Relaxed structures: Fm-3m Pb(100) on Pca21 HfO2(100)

2 cells of Pb(100) on 1 of HfO2(100), with [010] along [010]; the film is strained by +1.5% and +1.1% in the plane and −2.2% along its normal. The learned potential PET-MAD placed the film on the substrate, for up to three pairs of terminations. DFT then relaxed up to 6 Å on each side of the interface, with the rest of the substrate held and the rest of the film rigid, and the same atoms of each slab alone.

The interface (Hf14O28Pb10), relaxed in r2SCAN+rVV10:
52
Lattice="5.0147 0 0 0 5.0371 0 0 0 43.2" pbc="T T F"
O 0.015 3.817 6.723
O 2.463 1.127 6.909
Hf 1.203 2.534 7.658
Hf 3.792 4.989 7.839
O 2.72 3.434 8.526
O 0.083 1.286 8.774
O 0.11 3.794 9.313
O 2.738 0.844 9.652
Hf 3.818 2.518 10.248
Hf 1.179 5.009 10.573
O 2.18 3.27 11.145
O 4.831 1.26 11.565
O 4.823 3.772 11.872
O 2.146 0.694 12.36
Hf 1.165 2.522 12.878
Hf 3.849 0.003 13.219
O 2.869 3.213 13.737
O 0.203 1.261 14.274
O 0.203 3.779 14.434
O 2.869 0.694 14.971
Hf 3.849 2.522 15.489
Hf 1.165 0.003 15.83
O 2.146 3.213 16.349
O 4.812 1.261 16.886
O 4.812 3.779 17.045
O 2.146 0.694 17.582
Hf 1.165 2.522 18.101
Hf 3.849 0.003 18.442
O 2.869 3.213 18.96
O 0.197 1.254 19.456
O 0.181 3.78 19.739
O 2.845 0.731 20.183
Hf 3.833 2.498 20.741
Hf 1.188 0 21.064
O 2.212 3.299 21.622
O 4.881 1.261 22.011
O 4.879 3.801 22.507
O 2.268 0.859 22.802
Hf 1.203 2.467 23.418
Hf 3.809 0.012 23.69
O 2.542 3.585 24.354
O 4.995 1.34 24.594
Pb 4.556 3.315 26.701
Pb 2.069 0.769 26.763
Pb 4.593 0.772 28.987
Pb 2.085 3.317 28.972
Pb 2.013 0.744 31.535
Pb 4.52 3.262 31.535
Pb 4.521 0.743 34.043
Pb 2.014 3.261 34.043
Pb 2.016 0.741 36.372
Pb 4.524 3.26 36.372

The strained slab of Fm-3m Pb(100) alone (Pb10), relaxed in r2SCAN+rVV10:
10
Lattice="5.0147 0 0 0 5.0371 0 0 0 23.04" pbc="T T F"
Pb 1.73 0.569 6.652
Pb 4.236 3.088 6.651
Pb 4.239 0.576 8.922
Pb 1.731 3.094 8.922
Pb 1.726 0.569 11.512
Pb 4.234 3.087 11.512
Pb 4.235 0.567 14.02
Pb 1.727 3.086 14.02
Pb 1.73 0.566 16.349
Pb 4.237 3.085 16.349
